Relaxed structures from a DFT study of OSiO adsorbed on Ru(0001)

They can include metastable forms and reference structures, such as a clean host or a free molecule. Learned potentials proposed many of the starting structures, and made any amorphous part.

A slab (O2Ru64Si), relaxed in rev-vdW-DF2 with the first 32 atoms held:
67
Lattice="10.8425 0 0 -5.4212 9.3898 0 0 0 22.5" pbc="T T F"
Ru 0 1.565 6
Ru 2.711 1.565 6
Ru 5.421 1.565 6
Ru 8.132 1.565 6
Ru -1.355 3.912 6
Ru 1.355 3.912 6
Ru 4.066 3.912 6
Ru 6.777 3.912 6
Ru -2.711 6.26 6
Ru 0 6.26 6
Ru 2.711 6.26 6
Ru 5.421 6.26 6
Ru -4.066 8.607 6
Ru -1.355 8.607 6
Ru 1.355 8.607 6
Ru 4.066 8.607 6
Ru 1.355 0.783 8.138
Ru 4.066 0.783 8.138
Ru 6.777 0.783 8.138
Ru 9.487 0.783 8.138
Ru 0 3.13 8.138
Ru 2.711 3.13 8.138
Ru 5.421 3.13 8.138
Ru 8.132 3.13 8.138
Ru -1.355 5.477 8.138
Ru 1.355 5.477 8.138
Ru 4.066 5.477 8.138
Ru 6.777 5.477 8.138
Ru -2.711 7.825 8.138
Ru 0 7.825 8.138
Ru 2.711 7.825 8.138
Ru 5.421 7.825 8.138
Ru 0.008 1.564 10.266
Ru 2.715 1.561 10.267
Ru 5.431 1.565 10.273
Ru 8.141 1.56 10.277
Ru -1.345 3.909 10.276
Ru 1.36 3.91 10.266
Ru 4.07 3.91 10.275
Ru 6.781 3.904 10.273
Ru -2.703 6.247 10.252
Ru 0.005 6.257 10.267
Ru 2.715 6.257 10.266
Ru 5.427 6.258 10.267
Ru -4.062 8.605 10.281
Ru -1.341 8.607 10.252
Ru 1.364 8.6 10.276
Ru 4.07 8.601 10.266
Ru 4.098 0.796 12.326
Ru 6.783 0.776 12.331
Ru 9.458 0.799 12.326
Ru 5.425 3.128 12.328
Ru 8.14 3.128 12.331
Ru -0.012 3.15 12.329
Ru 2.73 3.15 12.326
Ru 6.781 5.443 12.326
Ru -1.35 5.479 12.332
Ru 1.352 5.479 12.333
Ru 4.058 5.45 12.326
Ru 0.001 7.819 12.332
Ru 2.687 7.826 12.329
Ru 1.373 0.85 12.356
Ru -2.644 7.786 12.364
Ru 5.372 7.776 12.356
Si -3.894 8.508 14.244
O 1.49 0.743 14.423
O 5.523 7.728 14.423

A slab (O2Ru64Si), relaxed in rev-vdW-DF2 with the first 32 atoms held:
67
Lattice="10.8425 0 0 -5.4212 9.3898 0 0 0 22.5" pbc="T T F"
Ru 0 1.565 6
Ru 2.711 1.565 6
Ru 5.421 1.565 6
Ru 8.132 1.565 6
Ru -1.355 3.912 6
Ru 1.355 3.912 6
Ru 4.066 3.912 6
Ru 6.777 3.912 6
Ru -2.711 6.26 6
Ru 0 6.26 6
Ru 2.711 6.26 6
Ru 5.421 6.26 6
Ru -4.066 8.607 6
Ru -1.355 8.607 6
Ru 1.355 8.607 6
Ru 4.066 8.607 6
Ru 1.355 0.783 8.138
Ru 4.066 0.783 8.138
Ru 6.777 0.783 8.138
Ru 9.487 0.783 8.138
Ru 0 3.13 8.138
Ru 2.711 3.13 8.138
Ru 5.421 3.13 8.138
Ru 8.132 3.13 8.138
Ru -1.355 5.477 8.138
Ru 1.355 5.477 8.138
Ru 4.066 5.477 8.138
Ru 6.777 5.477 8.138
Ru -2.711 7.825 8.138
Ru 0 7.825 8.138
Ru 2.711 7.825 8.138
Ru 5.421 7.825 8.138
Ru -4.06 8.583 10.228
Ru 0.007 1.563 10.274
Ru 2.715 1.566 10.272
Ru 5.425 1.56 10.272
Ru 8.141 1.56 10.272
Ru -1.357 3.917 10.258
Ru 1.362 3.909 10.28
Ru 4.081 3.917 10.258
Ru 6.783 3.901 10.283
Ru -2.698 6.257 10.275
Ru 0.009 6.257 10.27
Ru 2.715 6.256 10.27
Ru 5.422 6.257 10.273
Ru -1.353 8.609 10.277
Ru 1.362 8.607 10.27
Ru 4.076 8.609 10.278
Ru 4.084 0.758 12.337
Ru 6.777 0.779 12.332
Ru 9.474 0.758 12.338
Ru 5.444 3.135 12.327
Ru 8.116 3.136 12.327
Ru -1.368 5.5 12.325
Ru 1.36 5.514 12.328
Ru 4.087 5.504 12.326
Ru 6.781 5.479 12.327
Ru -2.709 7.825 12.326
Ru 0.005 7.83 12.333
Ru 2.71 7.827 12.334
Ru 5.425 7.822 12.327
Ru 1.359 0.73 12.36
Ru -0.053 3.148 12.355
Ru 2.769 3.151 12.355
Si 1.36 2.136 14.265
O -0.034 2.973 14.428
O 2.748 2.985 14.426
